Relaxed structures from a DFT study of gaseous SnH3(NCO); name: trihydrido(isocyanato)tin

They can include metastable forms and fragments. An ion may have rearranged or come apart. Learned potentials proposed many of the starting structures.

The neutral form of SnH3(NCO) (1 C, 3 H, 1 N, 1 O and 1 Sn atoms, singlet), relaxed in ωB97X-D3(BJ):
7
pbc="F F F"
Sn 0.829 -0.578 0.453
H 2.379 -0.159 -0.084
H 0.243 -1.998 -0.266
H 0.706 -0.598 2.142
O -2.394 1.309 -1.33
C -1.396 1.091 -0.756
N -0.367 0.933 -0.159

The cation of SnH3(NCO) (1 C, 3 H, 1 N, 1 O and 1 Sn atoms, charge +1, doublet), relaxed in ωB97X-D3(BJ):
7
pbc="F F F"
Sn 0.953 -0.848 0.533
H 2.212 -0.094 -0.287
H 0.382 -2.311 -0.057
H 0.717 -0.467 2.15
O -2.212 1.996 -1.216
C -1.435 1.255 -0.786
N -0.617 0.47 -0.336

The anion of SnH3(NCO) (1 C, 3 H, 1 N, 1 O and 1 Sn atoms, charge -1, doublet), relaxed in ωB97X-D3(BJ):
7
pbc="F F F"
Sn 0.97 -0.449 0.213
H 2.761 -0.696 -0.056
H 0.448 -2.1 0.105
H 0.993 -0.121 1.916
O -2.214 1.915 -1.478
C -1.716 1.121 -0.727
N -1.242 0.33 0.027

The neutral form of SnH2(NCO) (1 C, 2 H, 1 N, 1 O and 1 Sn atoms, doublet), relaxed in ωB97X-D3(BJ):
6
pbc="F F F"
Sn 0.972 -0.398 -0.843
H 1.673 -1.783 -0.119
H 2.078 0.908 -0.938
O -2.728 0.63 0.776
C -1.587 0.421 0.616
N -0.407 0.222 0.508

The cation of SnH2(NCO) (1 C, 2 H, 1 N, 1 O and 1 Sn atoms, charge +1, singlet), relaxed in ωB97X-D3(BJ):
6
pbc="F F F"
Sn 1.193 0.349 -0.031
H 1.88 -0.989 0.708
H 1.893 1.741 -0.63
O -2.585 -1.044 0.213
C -1.66 -0.401 0.001
N -0.72 0.343 -0.26

The anion of SnH2(NCO) (1 C, 2 H, 1 N, 1 O and 1 Sn atoms, charge -1, singlet), relaxed in ωB97X-D3(BJ):
6
pbc="F F F"
Sn 1.212 -0.622 -0.814
H 2.143 -0.743 0.705
H 1.827 1.023 -1.14
O -2.901 0.109 0.636
C -1.723 0.105 0.407
N -0.557 0.128 0.206
